Relaxed structures from a DFT study of interstitial H near the interface of SiO2 on the polar faces of 4H-SiC

They can include metastable forms and reference structures, such as a clean host or a free molecule. Learned potentials proposed many of the starting structures, and made any amorphous part.

A periodic cell (C91H9O63Si120, charge +1), relaxed in HSE06:
283
Lattice="11.0972 0 0 -0.4268 11.089 0 -0.8096 0.6209 25.9901" pbc="T T T"
C 4.054 4.646 0.519
C 3.164 7.635 0.644
C 4.933 1.646 0.666
C 0.966 5.312 0.742
C 6.151 6.874 0.72
C 8.268 9.044 0.719
C 10.847 0.126 0.788
C 7.961 1.058 0.753
C 1.883 2.393 0.782
C 10.01 3.063 0.813
C 7.029 3.902 0.799
C 9.181 6.079 0.824
C 0.178 8.301 0.826
C 5.303 9.828 0.8
C 2.315 10.573 0.78
Si 3.625 2.91 1.247
Si 2.748 5.863 1.186
Si 5.732 5.141 1.307
Si 4.872 8.096 1.346
Si 7.031 10.339 1.29
Si 1.456 0.674 1.397
Si 6.594 2.188 1.368
Si 0.603 3.591 1.404
Si 8.734 4.331 1.41
Si 7.849 7.333 1.362
Si 1.892 8.83 1.358
Si 9.976 9.512 1.392
Si 4.032 11.055 1.375
Si 9.63 1.377 1.518
Si -0.23 6.595 1.454
C 2.748 5.853 3.144
C 3.618 2.91 3.179
C 5.726 5.122 3.212
C 7.873 7.329 3.249
C 4.876 8.081 3.234
C 1.903 8.814 3.247
C 7.032 10.324 3.212
C 1.465 0.68 3.277
C 6.593 2.164 3.256
C 0.615 3.62 3.284
C 8.733 4.368 3.285
C -0.225 6.581 3.309
C 9.995 9.532 3.276
C 4.035 11.047 3.256
C 9.599 1.401 3.354
Si 2.337 4.135 3.834
Si 4.447 6.349 3.835
Si 6.591 8.581 3.846
Si 6.169 0.443 3.873
Si 3.183 1.189 3.861
Si 0.208 1.907 3.933
Si 8.296 2.645 3.907
Si 5.308 3.399 3.853
Si 10.441 4.854 3.908
Si 7.435 5.605 3.868
Si 1.492 7.081 3.862
Si 9.578 7.813 3.898
Si 3.605 9.317 3.871
Si 0.616 10.036 3.885
Si 8.724 10.764 3.913
C 4.455 6.348 5.744
C 6.17 0.434 5.77
C 3.184 1.182 5.763
C 0.199 1.907 5.811
C 8.296 2.645 5.794
C 5.312 3.392 5.757
C 2.336 4.132 5.751
C 10.438 4.858 5.793
C 7.441 5.604 5.767
C 1.486 7.08 5.763
C 9.582 7.816 5.784
C 6.593 8.572 5.751
C 3.607 9.314 5.766
C 0.621 10.038 5.778
C 8.725 10.771 5.797
Si 1.483 0.676 6.396
Si 9.58 1.413 6.403
Si 6.585 2.157 6.394
Si 3.611 2.9 6.383
Si 0.631 3.635 6.398
Si 8.725 4.372 6.393
Si 5.733 5.115 6.377
Si 2.759 5.852 6.382
Si -0.226 6.586 6.386
Si 7.869 7.333 6.378
Si 4.884 8.076 6.369
Si 1.906 8.807 6.386
Si 10.012 9.541 6.395
Si 7.014 10.29 6.395
Si 4.036 11.037 6.388
C 1.484 0.676 8.284
C 9.581 1.416 8.29
C 6.585 2.154 8.293
C 3.614 2.892 8.281
C 0.63 3.633 8.292
C 8.729 4.369 8.283
C 5.735 5.113 8.276
C 2.756 5.851 8.279
C -0.228 6.585 8.276
C 7.871 7.334 8.268
C 4.884 8.076 8.263
C 1.905 8.805 8.279
C 10.015 9.545 8.278
C 7.013 10.293 8.284
C 4.036 11.034 8.287
Si 7.872 0.928 8.913
Si 4.883 1.663 8.937
Si 1.915 2.402 8.908
Si 10.016 3.138 8.905
Si 7.019 3.878 8.896
Si 4.026 4.614 8.904
Si 1.053 5.357 8.909
Si 9.154 6.098 8.883
Si 6.157 6.847 8.883
Si 3.187 7.576 8.905
Si 0.197 8.308 8.896
Si 8.3 9.065 8.886
Si 5.307 9.796 8.911
Si 2.335 10.53 8.905
Si -0.655 11.272 8.891
C 7.879 0.932 10.819
C 1.924 2.401 10.806
C 10.022 3.131 10.819
C 7.023 3.875 10.796
C 4.021 4.613 10.801
C 1.051 5.35 10.814
C 9.147 6.092 10.779
C 6.153 6.852 10.771
C 3.189 7.577 10.811
C 0.194 8.296 10.79
C 8.3 9.074 10.769
C 5.307 9.798 10.816
C 2.333 10.527 10.793
C -0.649 11.271 10.775
C 4.885 1.661 10.872
Si 1.484 0.674 11.389
Si 9.603 1.392 11.415
Si 0.647 3.615 11.418
Si 8.733 4.366 11.374
Si 5.731 5.122 11.36
Si 2.759 5.857 11.434
Si -0.245 6.569 11.401
Si 7.863 7.351 11.351
Si 4.889 8.08 11.45
Si 1.899 8.807 11.408
Si 10.017 9.545 11.374
Si 7.014 10.293 11.419
Si 6.606 2.16 11.452
Si 3.606 2.909 11.489
Si 4.021 11.005 11.473
C 1.488 0.675 13.245
C 5.713 5.13 13.205
C 7.862 7.385 13.204
C 10.025 9.539 13.243
C 9.627 1.378 13.341
C 0.649 3.589 13.322
C 8.644 4.438 13.287
C 2.753 5.879 13.336
C -0.272 6.541 13.32
C 1.876 8.81 13.281
C 7.007 10.316 13.306
C 6.616 2.168 13.396
C 4.896 8.084 13.39
C 4.011 10.989 13.396
C 3.606 2.929 13.46
Si 10.452 4.785 13.825
Si 7.361 5.718 13.803
Si 9.568 7.819 13.831
Si 8.373 2.623 13.852
Si 4.487 6.338 13.902
Si 1.433 7.105 13.902
Si 6.627 8.593 13.937
Si 0.619 10.051 13.872
Si 8.736 10.733 13.895
Si 6.145 0.423 13.971
Si 3.163 1.154 13.958
Si 0.245 1.859 13.965
Si 5.36 3.452 13.951
Si 2.284 4.204 14.024
Si 3.541 9.234 14.034
C 9.175 3.949 14.857
H 7.347 5.788 15.277
H 1.272 7.174 15.348
O 4.72 6.179 15.521
O 9.484 7.922 15.456
O 0.657 10.222 15.511
O 8.74 10.507 15.525
O 6.053 0.439 15.58
O 2.942 1.034 15.582
O 0.424 1.665 15.617
O 5.59 3.692 15.561
O 1.943 4.511 15.62
H 8.624 4.478 15.626
O 6.96 8.599 15.561
O 3.309 8.944 15.644
Si 8.457 9.009 16.113
Si 1.518 0.548 16.211
Si 5.175 4.956 16.496
Si 6.21 0.755 17.148
H 10.393 1.823 17.08
Si 2.383 5.138 17.073
O 2.435 6.753 17.081
Si 3.062 8.254 17.114
O 7.448 1.776 17.3
O 3.859 4.542 17.331
O 6.228 5.341 17.644
O 4.877 1.479 17.722
O 8.726 8.957 17.673
O 4.52 8.202 17.788
O 1.206 11.5 17.805
O 10.008 1.573 17.927
O 6.054 10.414 17.862
O 2.061 9.108 18.051
O 1.499 4.588 18.303
Si 8.596 2.182 18.367
O 8.689 3.809 18.445
Si 5.56 9.08 18.645
O 8.935 6.496 18.68
Si 8.375 7.999 18.927
Si 1.465 10.332 18.934
O 6.765 8.083 19.037
Si 4.543 2.234 19.124
Si 5.86 5.061 19.242
O 2.985 2.624 19.261
O 5.475 3.504 19.371
Si 8.684 5.084 19.449
Si 1.876 3.724 19.642
H 4.803 5.942 19.731
O 0.059 10.033 19.652
O 8.169 1.5 19.768
O 4.846 9.568 19.99
O 7.213 5.242 20.105
O 2.505 10.681 20.142
O 0.525 3.014 20.175
O 9.043 8.604 20.246
O 4.959 1.178 20.26
O 9.776 4.847 20.605
Si 4.05 10.787 20.665
Si 10.079 9.701 20.813
O 2.423 4.68 20.857
Si 8.664 1.184 21.271
Si -0.519 3.608 21.277
O 9.227 10.989 21.29
O 9.541 2.471 21.731
O 1.052 6.717 21.764
O -0.255 9.025 22.07
O 7.34 0.957 22.194
Si 1.65 5.263 22.167
O 4.509 10.712 22.214
O 0.405 4.237 22.468
Si 0.191 7.65 22.768
Si 5.621 11.548 23.064
O 9.974 6.801 23.23
O 2.532 5.502 23.503
O 5.225 1.584 23.849
O 8.831 4.475 24.138
O 1.144 7.938 24.051
O 4.116 3.713 24.25
O 9.753 2.046 24.345
O 5.069 6.008 24.332
O 3.93 8.199 24.294
O 6.672 8.26 24.313
O 6.165 10.664 24.289
O 2.626 1.597 24.393
O 2.379 10.132 24.36
O 8.709 10.391 24.366
O -0.003 11.264 24.362
Si 9.592 5.89 24.5
Si 3.673 5.187 24.616
Si 4.08 2.217 24.769
Si 5.312 7.528 24.842
Si 2.435 8.577 24.782
Si 7.309 9.69 24.851
Si 1.497 11.337 24.927
Si 9.628 11.643 24.913
Si 8.794 3.135 25.077
O -0.098 5.681 25.322
O 7.446 2.154 25.369
O 8.555 6.776 25.384
H 0.991 3.024 25.678
H 6.251 4.511 25.695
H -0.652 8.875 25.721
H 4.467 10.459 25.697

A periodic cell (C91H9O63Si120, net moment 1 μB), relaxed in HSE06:
283
Lattice="11.0972 0 0 -0.4268 11.089 0 -0.8096 0.6209 25.9901" pbc="T T T"
C 4.049 4.651 0.513
C 3.158 7.641 0.638
C 7.955 1.064 0.746
C 4.926 1.65 0.661
C 0.96 5.316 0.736
C 6.145 6.879 0.714
C 8.263 9.048 0.714
C 10.841 0.131 0.781
C 1.878 2.398 0.774
C 10.005 3.068 0.806
C 7.024 3.907 0.791
C 9.175 6.084 0.817
C 0.172 8.306 0.817
C 5.296 9.834 0.794
C 2.309 10.578 0.773
Si 3.619 2.915 1.245
Si 2.742 5.868 1.183
Si 5.726 5.146 1.304
Si 4.866 8.102 1.343
Si 7.025 10.344 1.285
Si 1.45 0.679 1.394
Si 6.588 2.193 1.364
Si 0.598 3.596 1.4
Si 8.728 4.337 1.404
Si -0.235 6.601 1.448
Si 7.844 7.338 1.359
Si 1.885 8.835 1.354
Si 9.971 9.517 1.389
Si 4.026 11.06 1.373
Si 9.624 1.382 1.513
C 2.742 5.859 3.134
C 6.586 2.169 3.248
C 3.612 2.916 3.171
C 5.719 5.128 3.203
C 7.867 7.335 3.241
C 4.869 8.088 3.225
C 1.897 8.821 3.24
C 7.026 10.33 3.203
C 4.027 11.053 3.249
C 1.46 0.685 3.27
C 9.593 1.406 3.346
C 0.61 3.626 3.276
C 8.727 4.374 3.275
C -0.231 6.587 3.3
C 9.99 9.538 3.269
Si 5.301 3.404 3.85
Si 2.332 4.141 3.831
Si 4.44 6.357 3.83
Si 6.584 8.588 3.842
Si 6.163 0.448 3.869
Si 3.177 1.196 3.861
Si 0.202 1.913 3.931
Si 8.29 2.651 3.902
Si 10.436 4.86 3.903
Si 7.429 5.611 3.862
Si 1.487 7.088 3.858
Si 9.572 7.82 3.895
Si 3.598 9.324 3.87
Si 0.61 10.042 3.884
Si 8.718 10.769 3.909
C 5.305 3.398 5.748
C 2.332 4.14 5.741
C 4.446 6.358 5.733
C 6.584 8.582 5.74
C 6.162 0.438 5.759
C 3.177 1.189 5.759
C 0.193 1.914 5.803
C 8.289 2.651 5.781
C 10.433 4.865 5.78
C 7.434 5.612 5.753
C 1.483 7.089 5.752
C 9.576 7.824 5.774
C 3.599 9.322 5.761
C 0.615 10.046 5.774
C 8.718 10.775 5.788
Si 1.476 0.684 6.401
Si 9.573 1.418 6.399
Si 6.578 2.159 6.387
Si 3.605 2.908 6.386
Si 0.627 3.644 6.394
Si 8.719 4.379 6.385
Si 5.723 5.125 6.368
Si 2.753 5.86 6.382
Si -0.228 6.595 6.379
Si 7.859 7.343 6.369
Si 4.876 8.085 6.368
Si 1.899 8.814 6.389
Si 10.005 9.548 6.398
Si 7.007 10.297 6.395
Si 4.03 11.045 6.39
C 7.86 7.348 8.246
C 1.476 0.685 8.284
C 9.573 1.419 8.274
C 6.577 2.153 8.271
C 3.608 2.9 8.279
C 0.628 3.643 8.276
C 8.722 4.378 8.262
C 5.722 5.125 8.253
C 2.749 5.86 8.273
C -0.227 6.596 8.256
C 4.877 8.085 8.257
C 1.898 8.813 8.277
C 10.009 9.553 8.276
C 7.006 10.302 8.28
C 4.03 11.042 8.285
Si 7.867 0.939 8.916
Si 4.88 1.672 8.943
Si 1.906 2.413 8.916
Si 10.016 3.14 8.889
Si 6.998 3.881 8.866
Si 4.02 4.624 8.905
Si 1.044 5.365 8.911
Si 9.152 6.12 8.854
Si 6.153 6.853 8.879
Si 3.181 7.583 8.908
Si 0.19 8.314 8.902
Si 8.292 9.072 8.889
Si 5.302 9.804 8.914
Si 2.328 10.539 8.91
Si -0.665 11.283 8.9
C 6.99 3.876 10.73
C 9.146 6.127 10.715
C 7.874 0.944 10.817
C 1.911 2.415 10.81
C 10.017 3.139 10.773
C 4.015 4.623 10.799
C 1.043 5.358 10.812
C 6.15 6.857 10.764
C 3.184 7.584 10.808
C 0.186 8.301 10.793
C 8.292 9.082 10.77
C 5.303 9.805 10.814
C 2.327 10.537 10.795
C -0.662 11.287 10.782
C 4.885 1.671 10.874
Si 8.704 4.394 11.263
Si 1.474 0.686 11.397
Si 9.59 1.425 11.439
Si 0.619 3.629 11.438
Si 5.734 5.12 11.358
Si 2.751 5.862 11.438
Si -0.264 6.565 11.416
Si 7.866 7.35 11.351
Si 4.888 8.083 11.449
Si 1.892 8.813 11.411
Si 10.011 9.557 11.382
Si 7.013 10.306 11.424
Si 6.614 2.182 11.47
Si 3.599 2.917 11.492
Si 4.02 11.015 11.476
C 8.673 4.418 13.054
C 5.741 5.122 13.207
C 7.869 7.36 13.21
C 10.018 9.552 13.249
C 1.486 0.68 13.25
C 0.614 3.61 13.343
C 2.76 5.879 13.338
C -0.289 6.517 13.329
C 1.874 8.808 13.282
C 7.011 10.315 13.309
C 9.61 1.418 13.367
C 6.65 2.193 13.412
C 4.9 8.082 13.385
C 4.019 10.996 13.395
C 3.599 2.935 13.454
Si 7.458 5.626 13.772
Si 9.576 7.814 13.827
Si 8.439 2.799 13.94
Si 5.365 3.446 13.944
Si 10.294 4.731 13.899
Si 4.51 6.329 13.896
Si 1.413 7.09 13.894
Si 6.639 8.578 13.929
Si 0.617 10.053 13.869
Si 8.734 10.768 13.901
Si 6.164 0.45 13.965
Si 3.164 1.16 13.951
Si 0.234 1.874 13.97
Si 2.26 4.205 14.015
Si 3.546 9.235 14.026
C 9.432 3.749 15.299
H 7.531 5.59 15.254
H 1.274 7.173 15.341
O 4.751 6.185 15.521
O 9.496 7.935 15.455
O 0.671 10.213 15.514
O 8.733 10.516 15.534
O 6.054 0.441 15.581
O 2.954 1.032 15.58
O 0.431 1.65 15.628
O 5.553 3.677 15.566
O 1.973 4.501 15.628
O 6.963 8.591 15.559
O 3.321 8.951 15.643
Si 8.46 9.01 16.102
Si 1.53 0.544 16.201
H 9.41 3.84 16.376
Si 5.187 4.954 16.491
Si 6.199 0.752 17.144
H 10.363 1.743 17.082
Si 2.396 5.142 17.066
O 2.436 6.757 17.078
Si 3.066 8.254 17.102
O 7.427 1.777 17.332
O 3.875 4.571 17.358
O 6.245 5.324 17.647
O 4.863 1.467 17.73
O 8.721 8.947 17.669
O 4.519 8.196 17.793
O 1.216 11.498 17.803
O 6.046 10.414 17.866
O 9.994 1.544 17.951
O 2.069 9.103 18.054
O 1.506 4.598 18.303
Si 8.584 2.155 18.392
O 8.691 3.778 18.52
Si 5.558 9.077 18.642
O 8.927 6.484 18.704
Si 8.371 7.994 18.921
Si 1.469 10.33 18.925
O 6.763 8.082 19.046
Si 4.535 2.23 19.125
Si 5.85 5.056 19.235
O 2.976 2.62 19.268
O 5.466 3.499 19.383
Si 8.667 5.081 19.484
Si 1.873 3.729 19.634
O 0.062 10.034 19.65
H 4.793 5.94 19.718
O 8.155 1.461 19.787
O 4.847 9.566 19.993
O 7.19 5.242 20.124
O 2.502 10.676 20.145
O 0.513 3.034 20.169
O 9.043 8.606 20.241
O 4.951 1.179 20.27
O 9.757 4.862 20.649
Si 4.048 10.784 20.662
Si 10.083 9.697 20.805
O 2.423 4.674 20.861
Si 8.667 1.17 21.284
Si -0.526 3.612 21.282
O 9.237 10.98 21.309
O 9.542 2.464 21.729
O 1.048 6.708 21.762
O -0.249 9.019 22.062
O 7.345 0.95 22.214
Si 1.649 5.256 22.167
O 4.508 10.707 22.214
O 0.407 4.227 22.475
Si 0.191 7.646 22.762
Si 5.615 11.545 23.066
O 9.97 6.803 23.225
O 2.529 5.502 23.504
O 5.217 1.585 23.846
O 1.142 7.936 24.045
O 8.826 4.478 24.131
O 4.116 3.716 24.246
O 9.748 2.05 24.341
O 5.064 6.013 24.326
O 3.926 8.205 24.288
O 6.667 8.264 24.306
O 6.153 10.665 24.297
O 2.62 1.6 24.386
O 2.37 10.135 24.353
O 8.7 10.398 24.361
O -0.01 11.268 24.356
Si 9.586 5.893 24.495
Si 3.67 5.19 24.615
Si 4.074 2.22 24.766
Si 5.307 7.533 24.838
Si 2.43 8.581 24.778
Si 7.303 9.693 24.85
Si 1.49 11.342 24.922
Si 9.622 11.648 24.91
Si 8.789 3.139 25.073
O -0.104 5.685 25.315
O 7.439 2.16 25.361
O 8.548 6.779 25.375
H 0.985 3.028 25.671
H 6.245 4.515 25.687
H -0.658 8.882 25.713
H 4.459 10.466 25.692

A periodic cell (C91H9O63Si120, charge -1), relaxed in HSE06:
283
Lattice="11.0972 0 0 -0.4268 11.089 0 -0.8096 0.6209 25.9901" pbc="T T T"
C 4.043 4.656 0.51
C 3.151 7.646 0.638
C 7.949 1.069 0.746
C 4.922 1.655 0.658
C 0.954 5.321 0.736
C 6.139 6.885 0.713
C 8.258 9.053 0.717
C 10.836 0.136 0.781
C 1.872 2.404 0.773
C 9.999 3.074 0.805
C 7.018 3.913 0.791
C 9.169 6.089 0.815
C 0.167 8.312 0.817
C 5.29 9.838 0.793
C 2.303 10.583 0.772
Si 3.613 2.919 1.245
Si 2.736 5.873 1.185
Si 5.72 5.151 1.305
Si 4.86 8.108 1.345
Si 7.019 10.349 1.287
Si 1.444 0.684 1.395
Si 6.583 2.198 1.367
Si 0.592 3.601 1.402
Si 8.722 4.342 1.406
Si -0.241 6.606 1.45
Si 7.838 7.343 1.362
Si 1.879 8.841 1.356
Si 9.966 9.522 1.393
Si 4.021 11.065 1.375
Si 9.618 1.387 1.515
C 2.735 5.865 3.133
C 6.58 2.175 3.247
C 3.606 2.921 3.168
C 5.712 5.134 3.201
C 7.86 7.341 3.24
C 4.862 8.095 3.224
C 1.89 8.827 3.238
C 7.019 10.336 3.201
C 4.021 11.059 3.248
C 1.453 0.691 3.269
C 9.587 1.411 3.344
C 0.603 3.631 3.274
C 8.72 4.38 3.273
C -0.237 6.593 3.298
C 9.983 9.544 3.268
Si 2.325 4.147 3.833
Si 4.433 6.363 3.833
Si 6.577 8.594 3.845
Si 6.155 0.453 3.873
Si 3.171 1.202 3.864
Si 0.195 1.919 3.934
Si 8.283 2.656 3.905
Si 5.295 3.41 3.853
Si 10.429 4.866 3.906
Si 7.422 5.617 3.866
Si 1.481 7.095 3.861
Si 9.566 7.826 3.898
Si 3.591 9.33 3.874
Si 0.604 10.048 3.888
Si 8.711 10.775 3.912
C 5.298 3.405 5.745
C 2.325 4.147 5.739
C 4.439 6.365 5.731
C 6.577 8.588 5.738
C 6.154 0.444 5.759
C 3.17 1.196 5.757
C 0.186 1.921 5.801
C 8.282 2.657 5.779
C 10.426 4.872 5.779
C 7.427 5.618 5.752
C 1.476 7.097 5.751
C 9.569 7.83 5.772
C 3.591 9.328 5.761
C 0.607 10.052 5.772
C 8.71 10.782 5.787
Si 1.469 0.69 6.405
Si 9.566 1.424 6.404
Si 6.57 2.166 6.391
Si 3.598 2.915 6.391
Si 0.62 3.65 6.399
Si 8.712 4.385 6.39
Si 5.716 5.132 6.373
Si 2.746 5.867 6.386
Si -0.236 6.601 6.383
Si 7.852 7.349 6.374
Si 4.869 8.091 6.373
Si 1.891 8.823 6.396
Si 9.997 9.555 6.403
Si 6.999 10.303 6.4
Si 4.02 11.052 6.398
C 7.852 7.355 8.245
C 1.468 0.692 8.279
C 9.566 1.425 8.272
C 6.568 2.161 8.267
C 3.6 2.907 8.276
C 0.622 3.649 8.274
C 8.714 4.384 8.259
C 5.715 5.132 8.252
C 2.742 5.868 8.27
C -0.235 6.605 8.253
C 4.869 8.091 8.256
C 1.89 8.824 8.279
C 10.001 9.56 8.274
C 6.997 10.308 8.277
C 4.018 11.049 8.287
Si 7.858 0.945 8.919
Si 4.872 1.679 8.949
Si 1.898 2.416 8.924
Si 10.009 3.146 8.897
Si 6.992 3.887 8.871
Si 4.012 4.631 8.911
Si 1.037 5.374 8.914
Si 9.145 6.126 8.859
Si 6.145 6.86 8.885
Si 3.171 7.593 8.914
Si 0.181 8.322 8.909
Si 8.285 9.079 8.895
Si 5.292 9.811 8.92
Si 2.313 10.552 8.928
Si -0.669 11.29 8.909
C 6.983 3.882 10.729
C 9.139 6.132 10.715
C 7.863 0.949 10.807
C 1.905 2.418 10.804
C 10.013 3.143 10.77
C 4.008 4.631 10.799
C 1.037 5.371 10.801
C 6.142 6.864 10.765
C 3.175 7.597 10.808
C 0.178 8.31 10.792
C 8.284 9.088 10.77
C 5.29 9.812 10.812
C 2.305 10.557 10.81
C -0.667 11.292 10.778
C 4.875 1.678 10.869
Si 8.7 4.397 11.276
Si 9.585 1.422 11.444
Si 0.622 3.635 11.438
Si 5.728 5.125 11.363
Si 2.741 5.873 11.44
Si -0.269 6.573 11.421
Si 7.859 7.354 11.358
Si 1.88 8.829 11.421
Si 10.005 9.568 11.389
Si 7.002 10.313 11.424
Si 1.445 0.713 11.464
Si 6.606 2.185 11.473
Si 3.586 2.921 11.496
Si 4.879 8.092 11.453
Si 4.003 11.025 11.483
C 8.67 4.419 13.061
C 5.739 5.128 13.21
C 7.862 7.362 13.214
C 1.418 0.743 13.314
C 9.566 1.395 13.321
C 0.642 3.658 13.293
C 2.759 5.899 13.337
C -0.298 6.535 13.322
C 1.86 8.826 13.286
C 10.01 9.559 13.252
C 6.993 10.315 13.304
C 6.629 2.197 13.401
C 3.591 2.942 13.448
C 4.891 8.089 13.388
C 3.999 11.007 13.395
Si 7.465 5.619 13.778
Si 9.574 7.824 13.822
Si 8.446 2.785 13.945
Si 5.354 3.443 13.933
Si 10.306 4.721 13.902
Si 4.506 6.335 13.894
Si 1.4 7.106 13.889
Si 6.631 8.583 13.926
Si 0.604 10.1 13.88
Si 8.721 10.778 13.88
Si 6.147 0.458 13.954
Si 3.115 1.17 13.951
Si 2.255 4.214 13.987
Si 3.532 9.247 14.024
Si 0.014 2.09 14.206
C 9.756 3.425 15.167
H 7.544 5.574 15.26
H 1.266 7.174 15.339
O 4.751 6.183 15.523
O 9.491 7.942 15.452
O 0.704 10.171 15.535
O 8.723 10.527 15.521
O 6.057 0.437 15.575
O 2.998 1.007 15.591
O 5.548 3.668 15.559
O 1.992 4.484 15.615
O 6.958 8.599 15.559
O 3.327 8.945 15.649
O 0.469 1.593 15.775
Si 8.459 9.023 16.088
Si 1.587 0.494 16.222
H 9.832 3.449 16.244
Si 5.192 4.945 16.48
Si 2.407 5.12 17.049
Si 6.215 0.744 17.131
O 2.449 6.734 17.069
Si 3.078 8.229 17.096
H 10.449 1.636 17.163
O 7.448 1.76 17.325
O 3.888 4.561 17.363
O 6.254 5.308 17.639
O 4.887 1.46 17.74
O 8.727 8.958 17.659
O 4.532 8.18 17.792
O 1.302 11.447 17.83
O 6.057 10.403 17.859
O 10.009 1.483 18.015
O 2.087 9.04 18.092
O 1.519 4.581 18.295
Si 8.604 2.143 18.379
O 8.726 3.767 18.488
Si 5.576 9.063 18.628
O 8.952 6.483 18.681
Si 8.388 7.989 18.898
Si 1.504 10.282 18.946
O 6.779 8.065 19.032
Si 4.555 2.218 19.131
Si 5.871 5.041 19.224
O 2.998 2.615 19.284
O 5.485 3.487 19.399
Si 8.694 5.07 19.445
Si 1.89 3.723 19.627
H 4.822 5.928 19.722
O 0.085 10.014 19.663
O 8.134 1.491 19.792
O 4.886 9.553 19.993
O 7.222 5.228 20.099
O 0.537 3.021 20.173
O 9.053 8.595 20.228
O 2.525 10.62 20.183
O 4.954 1.163 20.281
O 9.778 4.854 20.621
Si 4.074 10.759 20.667
Si 10.083 9.692 20.796
O 2.426 4.682 20.855
Si 8.669 1.177 21.27
Si -0.513 3.607 21.266
O 9.23 10.978 21.286
O 9.559 2.46 21.726
O 1.046 6.715 21.762
O -0.268 9.022 22.072
O 7.359 0.957 22.224
Si 1.648 5.26 22.158
O 4.538 10.686 22.221
O 0.408 4.232 22.468
Si 0.183 7.649 22.761
Si 5.626 11.55 23.067
O 9.965 6.801 23.223
O 2.527 5.505 23.499
O 5.21 1.587 23.834
O 1.135 7.938 24.046
O 8.818 4.481 24.131
O 4.116 3.721 24.246
O 9.739 2.054 24.342
O 5.059 6.021 24.324
O 3.917 8.21 24.288
O 6.658 8.275 24.306
O 6.159 10.684 24.312
O 2.619 1.605 24.385
O 2.361 10.139 24.351
O 8.701 10.397 24.363
O -0.014 11.279 24.355
Si 9.579 5.895 24.494
Si 3.665 5.195 24.613
Si 4.074 2.223 24.763
Si 5.3 7.54 24.839
Si 2.422 8.585 24.78
Si 7.301 9.699 24.855
Si 1.486 11.348 24.923
Si 9.618 11.652 24.911
Si 8.781 3.143 25.074
O -0.111 5.689 25.314
O 7.429 2.169 25.36
O 8.541 6.783 25.373
H 0.978 3.034 25.669
H 6.239 4.52 25.687
H -0.664 8.888 25.713
H 4.453 10.47 25.691
